Relaxed surfaces of AgZn3GaS5 (P1)

Miller indices refer to the conventional cell with roughly a = 6.4 Å, b = 6.8 Å, c = 10.3 Å, alpha = 70.9°, beta = 90.0°, gamma = 90.0°. A slab's termination, or an adsorbate's site, needn't be the most stable one. Unless it was free, the lattice is the bulk crystal's, which may come from another functional.

A (021) slab (12 Ag, 12 Ga, 60 S and 36 Zn atoms), relaxed in r2SCAN+rVV10 with the first 40 atoms held:
120
Lattice="6.3168 0 0 0.0047 19.1885 0 0 0 32.2669" pbc="T T F"
S 0.845 13.415 13.835
Zn 3.198 1.88 13.897
S 0.867 2.103 13.86
S 0.624 5.777 13.906
Ag 3.128 5.774 13.94
Zn 3.218 13.44 13.883
S 0.907 17.15 13.904
Ga 3.183 17.276 13.9
Zn 3.127 9.655 13.99
S 0.84 9.617 14.087
S 4.012 15.383 14.871
Ag 6.3 0.036 15.033
S 4.062 3.701 15.049
Ga 0.018 3.87 14.985
Zn 0.005 11.519 15.021
S 3.993 11.571 15.031
Zn 0.023 15.316 14.974
Zn 0.027 7.727 15.084
S 4.017 7.826 15.115
S 3.8 19.142 15.06
S 0.845 3.824 17.152
Zn 3.218 3.849 17.2
S 0.907 7.559 17.221
Ga 3.182 7.685 17.217
Zn 3.202 11.477 17.214
S 0.871 11.701 17.177
S 0.628 15.375 17.223
Zn 3.127 0.064 17.307
Ag 3.133 15.371 17.257
S 0.84 0.026 17.404
S 4.011 5.792 18.188
Zn 0.005 1.928 18.338
S 3.993 1.98 18.348
Zn 0.023 5.725 18.292
Ga 0.022 13.468 18.302
S 3.8 9.551 18.377
Ag 6.305 9.634 18.351
S 4.066 13.299 18.366
Zn 0.031 17.325 18.401
S 4.021 17.423 18.432
S 0.763 2.103 7.035
S 0.442 5.772 7.108
S 0.73 13.394 7.127
S 0.822 17.15 7.116
S 0.751 9.606 7.281
Ag 2.8 5.742 7.724
Zn 2.801 1.828 7.825
Zn 2.819 13.441 7.82
Zn 2.86 9.683 7.896
Ga 2.814 17.216 7.911
S 4.042 15.36 8.053
Ga 0.045 3.88 8.221
Zn 0.079 7.666 8.348
Zn 0.066 11.539 8.314
Zn 0.1 15.276 8.255
Ag 0.087 0.075 8.352
S 4.031 3.667 8.373
S 3.994 11.589 8.441
S 4.001 7.815 8.487
S 3.864 19.095 8.498
S 0.829 3.816 10.471
Zn 3.198 3.866 10.538
Ag 3.149 15.38 10.472
S 0.896 7.562 10.557
Ga 3.169 7.655 10.604
S 0.862 11.671 10.551
S 0.626 15.377 10.56
Zn 3.195 11.481 10.658
S 0.851 0.024 10.771
Zn 3.143 0.078 10.784
Zn 0.043 5.712 11.634
S 4.018 5.777 11.562
Zn 0.026 1.955 11.688
S 4.005 2.008 11.722
Ag 6.301 9.604 11.723
S 4.065 13.346 11.719
Ga 0.039 13.461 11.654
S 3.801 9.533 11.753
Zn 0.047 17.316 11.763
S 4.025 17.382 11.79
S 0.871 2.056 20.493
S 0.627 5.794 20.534
S 0.862 13.426 20.46
Zn 3.245 13.452 20.533
S 0.924 17.216 20.535
Zn 3.224 1.853 20.554
Ag 3.126 5.798 20.566
Ga 3.216 17.305 20.559
S 0.863 9.618 20.707
Zn 3.161 9.666 20.65
Ga 0.011 3.854 21.533
Zn 0.038 15.361 21.533
S 4.021 15.396 21.53
Zn 0.02 11.513 21.632
S 4.059 3.722 21.653
Zn 0.019 7.756 21.72
S 4.005 11.587 21.698
Ag 0 0.04 21.834
S 4.009 7.82 21.774
S 3.798 19.145 21.764
S 0.838 3.79 23.717
S 0.898 11.739 23.81
S 0.702 15.419 23.796
Zn 3.276 3.82 23.86
S 0.886 7.601 23.89
Ga 3.215 7.735 23.923
Zn 3.315 11.474 23.965
Ag 3.251 15.446 24.018
Zn 3.226 0.011 24.153
S 0.897 19.179 24.207
Zn 6.079 5.716 24.342
Zn 6.005 1.845 24.41
Ga 6.011 13.523 24.385
Ag 5.971 9.712 24.517
Zn 5.93 17.347 24.546
S 3.935 5.795 24.929
S 3.919 2.027 25.089
S 3.626 9.541 25.168
S 4.036 13.301 25.197
S 3.919 17.422 25.367
